Relaxed point defects in SiCu5AsS7 (P21)

Each is one defect in a periodic cell, named by the atoms that it adds and removes. Nearby atoms may have rearranged, and its site needn't be the most stable one. Unless it was free, the lattice is the bulk crystal's, which may come from another functional.

Si in place of one Cu atom (As8Cu39S56Si9, charge +1), relaxed in r2SCAN:
112
Lattice="12.7215 0 -0.0236 3.1512 0 12.8744 6.3607 -12.1806 -0.0118" pbc="T T T"
S 10.167 -9.853 0.809
S 16.543 -9.859 0.821
S 5.863 -7.003 0.818
S 12.224 -6.996 0.815
S 10.189 -3.753 0.841
S 5.858 -0.909 0.821
S 12.208 -0.908 0.789
Cu 10.087 -12.122 0.865
Cu 16.423 -12.122 0.927
Si 5.828 -9.256 0.935
Si 12.184 -9.263 0.905
S 3.818 -3.752 0.87
Si 5.834 -3.181 0.928
Si 12.207 -3.19 0.913
Cu 3.744 -6.017 0.979
Cu 10.102 -6.019 0.962
Cu 13.276 -12.104 2.638
S 13.225 -9.823 2.636
Cu 9.039 -9.033 2.631
Cu 19.567 -12.127 2.683
S 6.869 -9.833 2.661
Cu 15.398 -9.055 2.659
Cu 6.842 -6.017 2.681
Cu 13.227 -6.008 2.667
S 6.879 -3.735 2.661
S 13.246 -3.726 2.651
Cu 9.076 -2.998 2.714
Cu 2.72 -2.944 2.742
S 2.644 -0.705 2.694
S 8.993 -6.8 2.764
S 15.369 -6.81 2.763
S 9.033 -0.755 2.772
S 10.05 -9.888 4.446
As 10.066 -12.145 4.543
S 16.35 -9.936 4.501
Cu 18.428 -9.067 4.526
S 5.789 -6.822 4.519
S 12.165 -6.801 4.507
S 5.821 -0.723 4.456
As 16.377 -12.167 4.623
Cu 12.112 -9.057 4.618
As 10.049 -6.083 4.616
As 16.41 -6.031 4.591
S 10.004 -3.85 4.581
S 3.629 -3.786 4.626
Cu 5.761 -2.985 4.588
Cu 12.092 -2.979 4.552
S 12.147 -0.732 4.554
Cu 13.11 -11.985 6.315
S 13.4 -9.753 6.348
Cu 9.012 -9.163 6.307
Cu 13.229 -6.004 6.345
S 6.825 -9.92 6.351
Cu 15.539 -9.055 6.4
S 15.375 -6.816 6.417
Cu 6.898 -6.158 6.394
S 6.885 -3.899 6.39
S 13.247 -3.754 6.377
Cu 8.983 -3.027 6.433
S 8.883 -0.763 6.448
Cu 19.484 -12.159 6.478
S 9.054 -6.906 6.471
Cu 15.419 -3.127 6.59
S 2.494 -0.892 6.834
As 12.204 -9.024 8.14
As 18.581 -9.179 8.211
As 12.178 -3.049 8.233
S 5.646 -0.428 8.236
Cu 16.371 -12.173 8.261
Si 9.941 -12.122 8.343
S 9.639 -10.076 8.328
S 16.466 -9.906 8.283
S 5.945 -6.95 8.287
S 12.401 -6.789 8.265
Cu 16.534 -6.204 8.279
Cu 10.238 -6.092 8.267
S 10.091 -3.82 8.305
As 5.88 -3.094 8.257
S 12.112 -0.82 8.323
S 16.535 -3.962 8.352
S 13.297 -9.726 10.011
Cu 19.498 -12.159 10.112
Cu 13.101 -11.952 10.085
S 19.508 -9.918 10.122
Cu 15.461 -9.071 10.124
S 6.929 -3.926 10.083
S 13.25 -3.749 10.089
Cu 15.42 -3.058 10.09
Cu 9.005 -3.01 10.137
S 9.089 -6.863 10.173
S 15.401 -6.803 10.197
Cu 6.894 -6.171 10.181
Cu 13.239 -5.99 10.18
S 8.906 -0.716 10.19
S 15.378 -0.749 10.218
Cu 8.932 -9.132 10.263
Cu 12.178 -9.047 11.848
Cu 18.459 -9.07 11.927
Si 10.076 -6.227 11.922
Si 16.438 -6.22 11.927
Cu 5.851 -3.028 11.85
Cu 12.131 -2.995 11.9
S 5.742 -0.745 11.938
Si 10.006 -0.135 11.895
S 16.372 -10.057 12.01
S 10.069 -10.042 12.038
S 12.098 -6.786 12.008
S 18.448 -6.816 12.02
S 10.027 -3.969 12.021
S 16.418 -3.956 12.015
S 12.029 -0.73 11.995
Si 3.759 -0.095 12.005

Si in place of one As atom (As7Cu40S56Si9, charge -1), loosely relaxed in r2SCAN:
112
Lattice="12.7215 0 -0.0236 3.1512 0 12.8744 6.3607 -12.1806 -0.0118" pbc="T T T"
S 10.171 -9.862 0.843
S 16.536 -9.858 0.828
S 5.848 -7.01 0.818
S 12.209 -7.008 0.807
S 10.173 -3.765 0.843
S 5.851 -0.918 0.821
S 12.213 -0.917 0.811
Si 5.831 -9.276 0.93
Si 12.183 -9.277 0.92
S 3.812 -3.768 0.857
Si 5.825 -3.178 0.929
Si 12.188 -3.177 0.918
Cu 10.082 -12.134 0.989
Cu 16.439 -12.133 0.956
Cu 3.716 -6.039 0.978
Cu 10.076 -6.036 0.968
S 13.229 -3.751 2.646
Cu 13.165 -12.121 2.684
Cu 19.57 -12.119 2.68
S 6.875 -9.834 2.66
S 13.225 -9.836 2.652
Cu 9.074 -9.087 2.716
Cu 15.42 -9.082 2.698
Cu 6.833 -6.033 2.693
Cu 13.188 -6.039 2.689
S 6.866 -3.747 2.66
Cu 2.702 -2.974 2.722
Cu 9.058 -2.977 2.714
S 8.978 -6.84 2.771
S 15.339 -6.838 2.759
S 8.968 -0.734 2.771
S 2.644 -0.718 2.851
Cu 18.457 -9.09 4.546
S 5.765 -6.833 4.534
S 12.117 -6.849 4.524
S 5.683 -0.712 4.534
S 12.132 -0.733 4.518
As 16.382 -12.171 4.595
S 9.976 -10.036 4.575
S 16.35 -9.933 4.568
Cu 12.068 -9.114 4.559
As 10.019 -6.076 4.606
As 16.382 -6.065 4.595
S 3.629 -3.835 4.58
S 9.991 -3.832 4.579
Cu 5.729 -2.982 4.564
Cu 12.094 -2.988 4.556
Si 3.658 -0.001 4.609
Cu 13.168 -12.136 6.386
Cu 19.581 -12.131 6.359
S 6.898 -9.878 6.4
S 13.244 -9.879 6.387
Cu 9.036 -9.12 6.439
Cu 15.38 -9.102 6.443
S 8.984 -6.849 6.442
S 15.341 -6.837 6.433
Cu 6.839 -6.042 6.4
Cu 13.191 -6.041 6.383
S 6.881 -3.784 6.396
S 13.259 -3.782 6.387
Cu 9.016 -2.997 6.448
Cu 15.394 -2.994 6.425
S 2.673 -0.715 6.384
S 8.968 -0.734 6.444
Cu 10.157 -12.135 8.243
As 12.206 -9.12 8.227
As 18.569 -9.122 8.209
As 5.844 -3.027 8.241
As 12.208 -3.024 8.221
S 12.26 -0.791 8.249
Cu 16.504 -12.151 8.253
S 10.108 -9.882 8.311
S 16.468 -9.889 8.301
S 5.895 -6.883 8.275
S 12.258 -6.879 8.264
Cu 10.144 -6.055 8.262
Cu 16.504 -6.054 8.254
S 10.106 -3.794 8.308
S 16.465 -3.793 8.291
S 5.898 -0.793 8.282
Cu 13.186 -12.132 10.14
Cu 19.554 -12.132 10.107
S 13.245 -9.881 10.076
S 19.605 -9.882 10.056
Cu 9.018 -9.091 10.143
Cu 15.379 -9.093 10.133
Cu 6.827 -6.043 10.143
Cu 13.19 -6.04 10.132
S 6.882 -3.795 10.088
S 13.244 -3.792 10.068
Cu 9.017 -3.003 10.143
Cu 15.378 -2.999 10.126
S 9.023 -6.798 10.185
S 15.384 -6.8 10.175
S 9.023 -0.709 10.187
S 15.388 -0.707 10.166
Cu 12.147 -9.084 11.889
Cu 18.507 -9.086 11.87
Si 10.053 -6.224 11.923
Si 16.413 -6.225 11.913
Cu 5.783 -2.991 11.901
Cu 12.149 -2.991 11.882
Si 3.695 -0.142 11.932
Si 10.055 -0.139 11.925
S 10.026 -10.054 12.023
S 16.389 -10.055 12.014
S 12.069 -6.81 12.001
S 18.43 -6.813 11.99
S 10.03 -3.962 12.024
S 16.386 -3.963 12.011
S 5.71 -0.72 12.021
S 12.074 -0.719 11.996

As in place of one S atom (As9Cu40S55Si8, charge -1), relaxed in r2SCAN:
112
Lattice="12.7215 0 -0.0236 3.1512 0 12.8744 6.3607 -12.1806 -0.0118" pbc="T T T"
S 16.552 -9.86 0.829
S 5.849 -7.017 0.828
S 12.202 -6.982 0.817
S 5.853 -0.942 0.811
S 12.205 -0.915 0.81
Cu 16.408 -12.139 0.904
S 10.145 -9.839 0.897
Si 5.839 -9.282 0.945
Si 12.193 -9.281 0.896
S 3.812 -3.776 0.854
S 10.179 -3.776 0.853
Si 5.823 -3.168 0.93
Si 12.189 -3.179 0.915
Cu 10.091 -12.114 0.962
Cu 3.713 -6.044 0.986
Cu 10.074 -6.047 0.971
Cu 13.186 -12.113 2.666
Cu 19.552 -12.127 2.672
S 6.873 -9.84 2.684
S 13.19 -9.825 2.693
Cu 9.058 -9.065 2.749
Cu 15.382 -9.097 2.672
Cu 6.826 -6.035 2.696
Cu 13.193 -6.031 2.682
S 6.866 -3.753 2.662
S 13.229 -3.741 2.653
Cu 2.704 -2.984 2.716
Cu 9.058 -2.978 2.706
S 8.974 -6.827 2.781
S 15.333 -6.845 2.758
S 2.622 -0.739 2.779
S 8.977 -0.736 2.753
S 16.33 -9.93 4.545
Cu 18.433 -9.089 4.545
S 5.755 -6.834 4.534
S 12.118 -6.828 4.522
S 5.767 -0.738 4.531
S 12.116 -0.74 4.522
As 10.02 -12.165 4.61
As 16.368 -12.163 4.587
S 9.989 -9.93 4.604
Cu 12.092 -9.084 4.58
As 10.016 -6.065 4.612
As 16.372 -6.075 4.59
S 3.626 -3.837 4.589
S 9.983 -3.829 4.579
Cu 5.731 -2.992 4.565
Cu 12.09 -2.995 4.559
Cu 13.191 -12.135 6.392
Cu 19.545 -12.135 6.379
S 6.878 -9.875 6.392
S 13.246 -9.876 6.401
Cu 15.383 -9.082 6.422
S 8.973 -6.831 6.45
S 15.338 -6.824 6.435
Cu 6.824 -6.043 6.398
Cu 13.182 -6.048 6.388
S 6.882 -3.785 6.402
S 13.244 -3.789 6.391
Cu 15.382 -3.011 6.441
S 8.98 -0.743 6.448
Cu 9.01 -9.091 6.459
Cu 9.02 -3.004 6.458
S 2.612 -0.748 6.459
As 12.188 -9.136 8.239
As 18.559 -9.129 8.215
As 5.847 -3.021 8.247
As 12.202 -3.031 8.234
Cu 10.135 -12.156 8.274
Cu 16.487 -12.156 8.279
S 10.088 -9.895 8.308
S 16.463 -9.888 8.269
S 5.895 -6.889 8.275
S 12.251 -6.898 8.266
Cu 10.142 -6.076 8.273
Cu 16.509 -6.05 8.252
S 10.111 -3.819 8.301
S 16.472 -3.79 8.299
S 5.892 -0.784 8.285
S 12.252 -0.793 8.269
S 19.64 -9.891 10.031
Cu 13.224 -12.123 10.126
Cu 19.533 -12.137 10.14
S 13.255 -9.871 10.066
Cu 15.335 -9.056 10.081
Cu 13.177 -6.059 10.142
Cu 6.827 -6.044 10.137
S 6.887 -3.798 10.08
S 13.25 -3.813 10.057
Cu 9.031 -3.041 10.14
Cu 15.377 -3.001 10.137
Cu 9.037 -9.089 10.156
S 9.022 -6.804 10.196
S 15.382 -6.761 10.16
S 9.023 -0.773 10.176
S 15.38 -0.71 10.183
As 16.462 -9.968 11.91
Cu 12.167 -9.111 11.903
Cu 18.619 -9.055 11.865
Si 10.056 -6.232 11.934
Si 16.412 -6.232 11.919
Cu 12.156 -3.05 11.879
Cu 5.79 -2.99 11.893
Si 3.701 -0.14 11.939
Si 10.061 -0.098 11.905
S 10.036 -10.058 12.033
S 12.069 -6.829 12.009
S 18.444 -6.781 11.986
S 10.026 -3.981 12.032
S 16.389 -3.956 12.017
S 12.069 -0.799 11.984
S 5.718 -0.718 12.01

As in place of one Cu atom (As9Cu39S56Si8, charge +2), loosely relaxed in r2SCAN:
112
Lattice="12.7215 0 -0.0236 3.1512 0 12.8744 6.3607 -12.1806 -0.0118" pbc="T T T"
S 16.54 -9.86 0.828
S 10.174 -9.845 0.83
S 5.85 -6.999 0.825
S 12.219 -7.005 0.811
S 3.812 -3.769 0.846
S 10.177 -3.762 0.846
S 5.847 -0.921 0.82
Cu 10.115 -12.109 0.865
Si 12.191 -9.261 0.907
Si 5.825 -9.25 0.948
Si 5.825 -3.184 0.915
S 12.213 -0.915 0.946
Cu 16.435 -12.127 0.957
Cu 3.719 -6.034 0.972
Cu 10.092 -6.028 0.965
Si 12.19 -3.187 0.951
S 13.231 -9.838 2.637
S 6.874 -3.745 2.646
S 2.633 -0.731 2.65
Cu 13.212 -12.12 2.663
Cu 19.582 -12.105 2.74
S 6.872 -9.824 2.678
Cu 9.064 -9.059 2.693
Cu 15.417 -9.073 2.675
Cu 6.842 -6.027 2.685
Cu 13.208 -6.03 2.673
S 13.231 -3.752 2.681
Cu 2.694 -2.977 2.694
Cu 9.066 -2.991 2.707
S 8.989 -6.822 2.768
S 15.35 -6.833 2.751
S 8.981 -0.749 2.77
As 10.07 -12.146 4.413
S 10.006 -9.914 4.55
S 16.352 -9.922 4.533
Cu 12.108 -9.089 4.546
Cu 18.449 -9.072 4.538
S 5.79 -6.817 4.535
S 12.139 -6.828 4.506
Cu 5.741 -3.012 4.546
S 5.791 -0.753 4.51
S 12.101 -0.741 4.549
As 16.366 -12.161 4.589
As 10.033 -6.083 4.604
As 16.4 -6.077 4.574
S 3.635 -3.851 4.555
S 9.97 -3.852 4.582
Cu 12.065 -2.994 4.555
S 2.511 -0.832 6.108
S 13.339 -9.833 6.332
Cu 13.22 -12.079 6.354
Cu 19.512 -12.107 6.402
S 6.87 -9.869 6.399
Cu 9.037 -9.132 6.437
Cu 15.472 -9.058 6.41
S 15.364 -6.803 6.431
Cu 6.871 -6.057 6.404
Cu 13.183 -6.047 6.368
S 6.886 -3.784 6.387
S 13.223 -3.788 6.38
Cu 15.366 -3.068 6.418
S 9.021 -6.864 6.469
Cu 9.024 -3.022 6.46
S 8.985 -0.752 6.455
As 12.339 -9.081 8.186
As 18.563 -9.107 8.221
As 5.825 -3.081 8.229
As 12.2 -3.039 8.233
S 5.892 -0.678 8.247
Cu 16.509 -12.147 8.261
S 10.058 -9.986 8.322
S 16.475 -9.884 8.294
S 5.9 -6.875 8.278
S 12.328 -6.859 8.278
Cu 10.196 -6.085 8.282
Cu 16.503 -6.039 8.265
S 10.11 -3.813 8.314
S 16.412 -3.76 8.306
S 12.271 -0.796 8.287
As 3.553 -0.121 8.303
Cu 13.176 -12.054 10.113
S 19.584 -9.873 10.071
S 13.288 -9.818 10.068
Cu 6.85 -6.038 10.146
S 6.881 -3.776 10.075
S 13.215 -3.803 10.085
Cu 9.017 -2.995 10.136
Cu 19.481 -12.102 10.154
Cu 9.006 -9.122 10.164
Cu 15.439 -9.06 10.15
S 9.037 -6.828 10.182
S 15.402 -6.777 10.179
Cu 13.199 -6.043 10.183
Cu 15.35 -3.057 10.178
S 8.996 -0.7 10.177
S 15.223 -0.81 10.511
Cu 12.157 -9.08 11.884
Cu 18.505 -9.08 11.891
Si 10.058 -6.227 11.929
Si 16.434 -6.221 11.928
Cu 5.797 -3.002 11.895
Cu 12.132 -2.995 11.899
Si 10.03 -0.132 11.926
S 16.389 -10.053 12.012
S 12.073 -6.813 12.021
S 18.45 -6.81 11.986
S 10.021 -3.969 12.01
S 16.404 -3.968 12.047
S 5.699 -0.729 11.974
S 12.039 -0.73 12.028
S 10.043 -10.054 12.055
Si 3.7 -0.12 12.114

As in place of one Si atom (As9Cu40S56Si7, charge -1), loosely relaxed in r2SCAN:
112
Lattice="12.7215 0 -0.0236 3.1512 0 12.8744 6.3607 -12.1806 -0.0118" pbc="T T T"
S 10.246 -9.867 0.795
S 16.55 -9.87 0.816
Si 12.245 -9.139 0.817
S 5.846 -7.032 0.826
S 12.196 -6.885 0.842
S 12.213 -0.908 0.804
Cu 16.403 -12.159 0.88
Si 5.84 -9.286 0.919
S 3.75 -3.864 0.896
S 10.151 -3.746 0.854
Si 12.17 -3.166 0.925
Cu 10.078 -12.156 0.984
Cu 3.705 -6.11 1.009
Cu 10.045 -6.012 0.965
Si 5.752 -3.256 1.068
S 5.719 -1.15 1.06
S 13.21 -9.84 2.577
Cu 13.175 -12.146 2.689
Cu 19.545 -12.127 2.668
S 6.889 -9.847 2.651
Cu 9.11 -9.131 2.66
Cu 15.39 -9.111 2.676
Cu 6.854 -6.138 2.711
Cu 13.207 -6.002 2.725
S 6.877 -3.873 2.736
S 13.21 -3.723 2.665
Cu 2.691 -2.99 2.737
Cu 9.029 -2.986 2.729
S 8.962 -0.739 2.739
S 9.009 -6.882 2.765
S 15.323 -6.868 2.779
S 2.601 -0.748 2.803
S 16.344 -9.943 4.542
Cu 12.106 -9.107 4.507
Cu 18.453 -9.122 4.534
S 12.127 -6.843 4.532
S 12.11 -0.746 4.514
As 16.363 -12.176 4.573
S 9.997 -9.948 4.567
S 5.753 -6.868 4.552
As 10.021 -6.088 4.606
As 16.377 -6.085 4.596
S 3.625 -3.845 4.603
S 9.979 -3.847 4.584
Cu 5.738 -3.01 4.577
Cu 12.077 -2.998 4.573
S 5.771 -0.751 4.569
As 3.665 0 4.627
Cu 13.205 -12.121 6.409
Cu 19.54 -12.138 6.362
S 6.889 -9.884 6.392
S 13.254 -9.869 6.363
Cu 9.028 -9.114 6.435
Cu 15.4 -9.111 6.431
S 8.976 -6.848 6.443
S 15.343 -6.841 6.435
Cu 6.831 -6.042 6.398
Cu 13.195 -6.043 6.392
S 6.882 -3.786 6.418
S 13.246 -3.785 6.395
Cu 15.38 -3.003 6.446
S 8.986 -0.749 6.439
Cu 9.023 -3.012 6.461
S 2.609 -0.74 6.464
Cu 16.504 -12.145 8.246
As 12.207 -9.126 8.213
As 18.566 -9.118 8.215
Cu 16.514 -6.037 8.23
As 12.196 -3.025 8.233
Cu 10.137 -12.147 8.265
S 10.108 -9.887 8.301
S 16.464 -9.875 8.306
S 5.893 -6.879 8.272
S 12.257 -6.89 8.265
Cu 10.142 -6.08 8.261
S 10.111 -3.825 8.305
S 16.476 -3.779 8.3
As 5.851 -3.01 8.258
S 5.888 -0.777 8.285
S 12.26 -0.787 8.253
S 13.254 -9.882 10.048
S 19.623 -9.885 10.047
Cu 15.301 -8.959 10.049
Cu 13.263 -12.146 10.118
Cu 19.543 -12.136 10.126
Cu 9.028 -9.093 10.142
S 15.365 -6.667 10.148
Cu 6.853 -6.013 10.101
Cu 13.146 -6.032 10.147
S 6.884 -3.775 10.099
S 13.242 -3.79 10.057
Cu 15.372 -2.987 10.134
S 9.024 -0.801 10.074
S 9.026 -6.802 10.19
Cu 9.038 -3.06 10.156
S 15.391 -0.698 10.173
S 16.467 -9.501 11.916
Cu 12.176 -9.093 11.881
Cu 18.671 -8.962 11.864
Si 10.043 -6.209 11.935
Si 16.411 -6.182 11.912
Cu 5.794 -2.996 11.932
Cu 12.125 -3.044 11.87
Si 3.714 -0.136 11.93
S 10.048 -10.053 12.014
S 12.056 -6.819 12.009
S 18.453 -6.691 11.957
S 16.373 -3.917 12.025
S 12.105 -0.796 11.954
S 5.732 -0.715 12.008
As 9.962 -0.021 11.982
S 9.99 -3.982 12.092

S in place of one As atom (As15Cu80S113Si16, charge +1), relaxed in r2SCAN:
224
Lattice="9.5703 0 -12.898 12.7215 -12.1806 -0.0236 -12.7215 -12.1806 0.0236" pbc="T T T"
S 9.055 -19.19 -12.067
S 2.685 -13.102 -12.06
S 9.054 -13.1 -12.071
S 15.414 -13.103 -12.076
S 2.694 -7.015 -12.055
S 9.056 -7.009 -12.064
S 15.414 -7.01 -12.077
S 9.056 -0.914 -12.058
S 7.017 -22.04 -12.03
Si 9.031 -21.45 -11.964
S 7.015 -15.951 -12.032
S 13.376 -15.955 -12.045
S 0.647 -15.94 -12
Si 2.666 -15.359 -11.953
Si 9.031 -15.363 -11.963
Si 15.392 -15.365 -11.974
S 0.658 -9.862 -12.018
S 7.015 -9.862 -12.033
S 13.375 -9.863 -12.045
Si 2.673 -9.271 -11.953
Si 9.03 -9.272 -11.961
Si 15.39 -9.275 -11.975
S 7.023 -3.768 -12.029
Si 9.038 -3.181 -11.961
Cu 6.935 -18.22 -11.924
Cu 13.294 -18.223 -11.935
Cu 0.511 -12.135 -11.857
Cu 6.934 -12.131 -11.923
Cu 13.293 -12.132 -11.936
Cu 19.655 -12.13 -11.948
Cu 6.937 -6.038 -11.923
Cu 13.295 -6.035 -11.937
Cu 5.885 -21.258 -10.178
Cu 3.683 -18.218 -10.176
Cu 10.046 -18.221 -10.187
S 3.703 -15.926 -10.216
S 10.063 -15.933 -10.226
Cu 5.887 -15.17 -10.181
Cu 12.247 -15.17 -10.19
Cu -2.653 -12.142 -10.161
Cu 10.042 -12.13 -10.187
Cu 16.402 -12.13 -10.198
S -2.658 -9.845 -10.202
S 3.702 -9.843 -10.213
S 10.064 -9.841 -10.225
S 16.424 -9.842 -10.238
Cu 5.888 -9.077 -10.178
Cu 12.247 -9.079 -10.19
Cu 3.681 -6.043 -10.172
Cu 10.046 -6.036 -10.187
S 3.702 -3.756 -10.213
S 10.076 -3.742 -10.221
Cu 5.886 -2.99 -10.177
S 5.829 -19.011 -10.108
S 12.192 -19.028 -10.119
Cu -0.461 -15.121 -10.124
S -0.522 -12.91 -10.058
S 5.825 -12.926 -10.11
S 12.188 -12.926 -10.119
S 18.551 -12.925 -10.131
Cu 3.683 -12.14 -10.148
Cu -0.454 -9.094 -10.134
S 5.83 -6.832 -10.108
S 12.192 -6.832 -10.122
S 2.612 -12.93 -8.351
S 6.826 -22.112 -8.307
Cu 8.933 -21.278 -8.312
S 2.63 -19.013 -8.328
S 8.982 -19.015 -8.342
As 0.523 -18.273 -8.264
As 6.879 -18.255 -8.276
S 0.479 -16.037 -8.285
S 6.829 -16.02 -8.305
S 13.194 -16.033 -8.323
Cu 2.567 -15.15 -8.317
Cu 8.941 -15.186 -8.301
Cu 15.304 -15.189 -8.312
S -3.745 -12.931 -8.318
S 8.975 -12.925 -8.342
S 15.345 -12.927 -8.348
As -5.847 -12.165 -8.252
As 6.874 -12.16 -8.274
As 13.242 -12.165 -8.288
S 0.46 -9.978 -8.29
S 6.834 -9.926 -8.309
S 13.194 -9.931 -8.319
Cu 2.546 -9.131 -8.283
Cu 8.948 -9.087 -8.3
Cu 15.305 -9.095 -8.312
S 2.618 -6.861 -8.332
S 8.986 -6.826 -8.339
As 0.521 -6.085 -8.265
As 6.879 -6.078 -8.274
S 6.828 -3.844 -8.306
Cu 8.936 -3.016 -8.303
S 0.502 -12.138 -8.234
S 3.739 -22.053 -6.46
Cu 3.705 -18.215 -6.459
Cu 10.068 -18.224 -6.471
S -2.62 -15.957 -6.454
S 3.729 -15.952 -6.477
S 10.101 -15.966 -6.48
Cu 3.663 -12.153 -6.531
Cu 10.064 -12.136 -6.471
Cu 16.427 -12.133 -6.48
S -2.634 -9.867 -6.455
S 3.739 -9.883 -6.46
S 10.098 -9.875 -6.476
Cu 3.696 -6.053 -6.466
Cu 10.068 -6.038 -6.467
S 3.736 -3.79 -6.462
Cu 5.885 -21.269 -6.427
S -0.519 -19.011 -6.425
S 5.841 -19.007 -6.437
Cu 5.881 -15.182 -6.422
Cu 12.251 -15.186 -6.445
Cu -0.472 -15.145 -6.434
S -6.878 -12.923 -6.412
S -0.54 -12.914 -6.446
S 5.82 -12.92 -6.441
S 12.201 -12.925 -6.45
Cu -2.651 -12.136 -6.44
Cu -0.467 -9.111 -6.439
Cu 5.889 -9.091 -6.432
Cu 12.246 -9.094 -6.439
S -0.521 -6.85 -6.43
S 5.84 -6.83 -6.435
Cu 5.883 -3.006 -6.427
As 2.688 -21.299 -4.628
S 2.746 -19.064 -4.596
Cu 0.648 -18.218 -4.605
Cu 7.008 -18.223 -4.614
S 0.582 -15.959 -4.559
S 6.946 -15.967 -4.563
As -3.667 -15.211 -4.617
As 2.686 -15.207 -4.635
As 9.05 -15.213 -4.644
S -3.611 -12.97 -4.584
S 2.733 -12.977 -4.609
S 9.095 -12.977 -4.61
Cu 0.59 -12.181 -4.618
Cu 6.987 -12.15 -4.616
Cu -5.71 -12.129 -4.592
Cu 13.369 -12.135 -4.628
S 6.945 -9.885 -4.564
S 13.308 -9.878 -4.573
As -3.674 -9.116 -4.612
As 2.682 -9.128 -4.629
As 9.047 -9.123 -4.643
S -3.614 -6.884 -4.584
S 2.739 -6.894 -4.597
S 9.105 -6.888 -4.606
Cu 0.633 -6.059 -4.601
Cu 7.008 -6.042 -4.611
S 0.582 -3.798 -4.551
S 6.952 -3.784 -4.564
As 2.684 -3.037 -4.628
S 2.745 -0.801 -4.592
S -5.773 -9.873 -4.54
S 0.582 -9.896 -4.55
S 3.73 -22.065 -2.791
S -2.631 -15.976 -2.779
S 3.726 -15.97 -2.798
S 10.088 -15.974 -2.804
S -2.633 -9.884 -2.778
S 3.726 -9.884 -2.795
S 10.089 -9.884 -2.805
S 3.728 -3.796 -2.789
Cu -0.509 -21.26 -2.714
S -0.497 -18.969 -2.683
S 5.861 -18.969 -2.694
Cu -2.701 -18.222 -2.705
Cu 3.659 -18.216 -2.718
Cu -6.871 -15.17 -2.703
Cu -0.507 -15.173 -2.711
Cu 5.852 -15.172 -2.723
S -6.858 -12.878 -2.674
S -0.513 -12.882 -2.679
S 5.858 -12.884 -2.688
S 12.23 -12.882 -2.7
Cu -9.066 -12.133 -2.69
Cu -2.715 -12.128 -2.698
Cu 3.663 -12.126 -2.737
Cu 10.024 -12.13 -2.739
Cu -6.869 -9.078 -2.701
Cu -0.509 -9.082 -2.713
Cu 5.852 -9.08 -2.728
S -0.501 -6.793 -2.676
S 5.861 -6.789 -2.694
Cu -2.702 -6.037 -2.705
Cu 3.658 -6.041 -2.721
Cu -0.508 -2.992 -2.712
Cu 2.65 -21.274 -0.973
Si 6.898 -18.407 -0.956
Cu -3.713 -15.189 -0.961
Cu 2.652 -15.183 -0.973
Cu 9.015 -15.181 -0.982
Si 6.896 -12.316 -0.951
Si 13.255 -12.311 -0.96
Cu -3.707 -9.09 -0.959
Cu 2.654 -9.092 -0.971
Cu 9.012 -9.094 -0.984
Si 6.894 -6.23 -0.954
Cu 2.66 -3 -0.969
S 2.551 -19 -0.86
Si 0.537 -18.408 -0.945
S 6.875 -16.145 -0.851
S 2.551 -12.906 -0.87
S 8.913 -12.906 -0.874
Si -5.829 -12.317 -0.933
Si 0.538 -12.313 -0.945
S 6.871 -10.053 -0.853
S 2.552 -6.816 -0.859
Si 0.537 -6.227 -0.94
S 0.513 -22.232 -0.839
S -3.812 -18.998 -0.847
S -5.856 -16.143 -0.826
S 0.512 -16.144 -0.84
S -10.167 -12.903 -0.822
S -3.816 -12.912 -0.843
S -5.849 -10.053 -0.828
S 0.512 -10.052 -0.839
S -3.81 -6.816 -0.846
S 0.516 -3.961 -0.837
